Relaxed surfaces of Ga4AsP3 (P-43m)

Miller indices refer to the conventional cell with roughly a = 5.6 Å. A slab's termination, or an adsorbate's site, needn't be the most stable one. Unless it was free, the lattice is the bulk crystal's, which may come from another functional.

A (100) slab (4 As, 16 Ga and 12 P atoms), relaxed in r2SCAN:
32
Lattice="5.5045 0 0 0 11.0091 0 0 0 24.9491" pbc="T T F"
As 4.818 10.587 6.852
P 3.136 8.881 6.988
Ga 1.261 9.756 8.291
Ga 4.023 1.275 8.474
Ga 2.157 3.283 8.542
Ga 3.843 7.384 8.587
P 0.032 2.727 9.635
P 2.784 5.5 9.557
P 2.593 0.017 9.831
P 0.105 8.281 9.77
Ga 4.178 4.144 11
Ga 1.475 6.865 11.05
Ga 4.062 9.618 11.068
Ga 1.322 1.434 11.164
As 0.071 5.5 12.435
P 2.765 2.778 12.452
P 2.74 8.283 12.497
As 5.434 11.005 12.514
Ga 4.182 6.939 13.785
Ga 4.03 1.36 13.899
Ga 1.442 4.114 13.881
Ga 1.326 9.648 13.949
P 2.912 5.521 15.118
P 5.4 2.776 15.179
P 5.473 8.232 15.314
P 2.72 11.004 15.392
Ga 1.662 1.879 16.362
Ga 3.347 8.787 16.408
Ga 1.481 6.779 16.476
Ga 4.243 4.252 16.658
P 2.368 3.376 17.961
As 0.687 5.083 18.097

A (100) slab with CO added as an adsorbate (8 As, 1 C, 32 Ga, 1 O and 24 P atoms), relaxed in r2SCAN with the first 36 atoms held:
66
Lattice="11.0091 0 0 0 11.0091 0 0 0 24.9491" pbc="T T F"
As 4.818 10.587 5.602
As 10.322 10.587 5.602
P 3.136 8.881 5.738
P 8.641 8.881 5.738
Ga 1.261 9.756 7.041
Ga 6.766 9.756 7.041
Ga 4.023 1.275 7.224
Ga 9.528 1.275 7.224
Ga 2.157 3.283 7.292
Ga 7.662 3.283 7.292
Ga 3.843 7.384 7.337
Ga 9.348 7.384 7.337
P 2.784 5.5 8.307
P 8.289 5.5 8.307
P 0.032 2.727 8.385
P 5.536 2.727 8.385
P 0.105 8.281 8.52
P 5.609 8.281 8.52
P 2.593 0.017 8.581
P 8.097 0.017 8.581
Ga 4.178 4.144 9.75
Ga 9.683 4.144 9.75
Ga 1.475 6.865 9.8
Ga 6.979 6.865 9.8
Ga 4.062 9.618 9.818
Ga 9.567 9.618 9.818
Ga 1.322 1.434 9.914
Ga 6.827 1.434 9.914
P 2.765 2.778 11.202
P 8.269 2.778 11.202
As 0.071 5.5 11.185
As 5.575 5.5 11.185
P 2.74 8.283 11.247
P 8.244 8.283 11.247
As 5.434 11.005 11.264
As 10.938 11.005 11.264
Ga 4.188 6.941 12.536
Ga 9.687 6.933 12.528
Ga 1.446 4.118 12.63
Ga 6.953 4.121 12.631
Ga 4.035 1.364 12.65
Ga 9.54 1.361 12.652
Ga 6.821 9.645 12.692
Ga 1.326 9.652 12.701
P 5.409 2.781 13.932
P 10.915 2.774 13.932
P 2.913 5.529 13.869
P 8.424 5.526 13.862
P 10.972 8.215 14.048
P 5.486 8.229 14.063
P 2.723 11.007 14.143
P 8.201 10.998 14.131
Ga 1.671 1.884 15.118
Ga 7.182 1.899 15.116
Ga 1.495 6.796 15.232
Ga 7.063 6.845 15.232
Ga 3.369 8.797 15.156
Ga 8.935 8.876 15.213
Ga 4.266 4.275 15.409
Ga 9.758 4.258 15.4
P 2.384 3.388 16.709
P 7.885 3.394 16.718
As 0.696 5.09 16.845
As 6.217 5.121 16.838
C 9.797 9.761 16.95
O 10.03 10.072 18.01

A (100) slab (8 As, 32 Ga and 24 P atoms), relaxed in HSE06+D4 with the first 36 atoms held:
64
Lattice="11.0091 0 0 0 11.0091 0 0 0 24.9491" pbc="T T F"
As 4.818 10.587 5.602
As 10.322 10.587 5.602
P 3.136 8.881 5.738
P 8.641 8.881 5.738
Ga 1.261 9.756 7.041
Ga 6.766 9.756 7.041
Ga 4.023 1.275 7.224
Ga 9.528 1.275 7.224
Ga 2.157 3.283 7.292
Ga 7.662 3.283 7.292
Ga 3.843 7.384 7.337
Ga 9.348 7.384 7.337
P 2.784 5.5 8.307
P 8.289 5.5 8.307
P 0.032 2.727 8.385
P 5.536 2.727 8.385
P 0.105 8.281 8.52
P 5.609 8.281 8.52
P 2.593 0.017 8.581
P 8.097 0.017 8.581
Ga 4.178 4.144 9.75
Ga 9.683 4.144 9.75
Ga 1.475 6.865 9.8
Ga 6.979 6.865 9.8
Ga 4.062 9.618 9.818
Ga 9.567 9.618 9.818
Ga 1.322 1.434 9.914
Ga 6.827 1.434 9.914
P 2.765 2.778 11.202
P 8.269 2.778 11.202
As 0.071 5.5 11.185
As 5.575 5.5 11.185
P 2.74 8.283 11.247
P 8.244 8.283 11.247
As 5.434 11.005 11.264
As 10.938 11.005 11.264
Ga 4.189 6.945 12.511
Ga 9.694 6.945 12.511
Ga 4.025 1.361 12.624
Ga 9.53 1.361 12.624
Ga 1.445 4.116 12.612
Ga 6.949 4.116 12.612
Ga 1.335 9.651 12.67
Ga 6.84 9.651 12.67
P 2.919 5.521 13.826
P 8.424 5.521 13.826
P 5.398 2.778 13.883
P 10.903 2.778 13.883
P 5.482 8.237 14.025
P 10.987 8.237 14.025
P 2.725 11.007 14.101
P 8.23 11.007 14.101
Ga 1.657 1.875 15.055
Ga 7.161 1.875 15.055
Ga 3.346 8.774 15.108
Ga 8.851 8.774 15.108
Ga 1.465 6.762 15.164
Ga 6.97 6.762 15.164
Ga 4.243 4.248 15.353
Ga 9.747 4.248 15.353
P 2.366 3.378 16.644
P 7.87 3.378 16.644
As 0.683 5.074 16.782
As 6.188 5.074 16.782
